Computed properties of TiIn6 (Fm-3m)

TiIn6 was modelled from ZrIn6 (Fm-3m; itself a constructed crystal) by replacing Zr by Ti.

Structure relaxed by r2SCAN in our DFT code. Relaxed separately: the hybrid HSE06 (our DFT code), PBEsol (our DFT code) and the machine-learned potential MACE-MPA-0.

Computing times, on virtual CPUs of a shared Intel Xeon server
Method | k-points | One run
r2SCAN (our DFT code) | 7×7×7 | 47 s on 1 CPU
PBEsol (our DFT code) | 7×7×7 | 27 s on 1 CPU
rMS-RPBEl (VASP) | 7×7×7 | not given
r2SCAN+D3(BJ)-ATM (our DFT code) | 7×7×7 | 31 s on 1 CPU
HSE06 (our DFT code) | 6×6×6 | 75 s on 4 CPUs
MACE-MPA-0 | n/a | under 1 s on 1 CPU
PBEsol+DMFT (w2dynamics) | 8×8×8 | not given
One run is the wall time to compute the 7-atom cell from scratch, at fixed geometry with those k-points, plus any analysis of its bands, orbitals and charges, which differs between methods. DMFT's k-points and times are for primitive cells, which can have fewer atoms, and one run covers its bands and all the iterations of its loop.

HSE06 tends to make a metal's bands too wide and its moments too large, so a GGA is often nearer to measurement. The density of states is a broadened average over interpolated bands, and can be 20% or more from the value at the Fermi level itself.

{"space_group": "Fm-3m (No. 225)", "abc_angstrom": [8.78, 8.78, 8.78], "angles": [90, 90, 90], "sites": [["Ti", "4a", 0, 0, 0], ["In", "24d", 0, 0.25, 0.25]]}

At 0 K, PBEsol finds an imaginary vibration in a supercell of 56 atoms, which may only come from too few k-points.

Property | r2SCAN | HSE06 | PBEsol | MACE-MPA-0
Formation energy (eV/atom) | −0.041 | 0.006 | −0.007 | −0.033
Volume per atom (Å³) | 24.17 | 23.95 | 23.65 | 24.45
Bulk modulus (GPa) | n/a | 57 | 59 | 49
Density of states at E_F (states/eV per atom) | 0.61 | 0.49 | 0.63 | n/a
Highest phonon at Γ (cm⁻¹) | n/a | 183 | 179 | 160

It has no band gap in r2SCAN, and the states at the Fermi level are mainly In p and Ti d. It has none in HSE06 either. Dynamical mean-field theory (PBEsol+DMFT in w2dynamics; U = 3.7 eV and J = 0.57 eV on Ti d) describes the paramagnet at 600 K. Such results depend on U and J. The paramagnet is a Fermi liquid. It has a mass enhancement of 1.1 and no large unscreened d moment.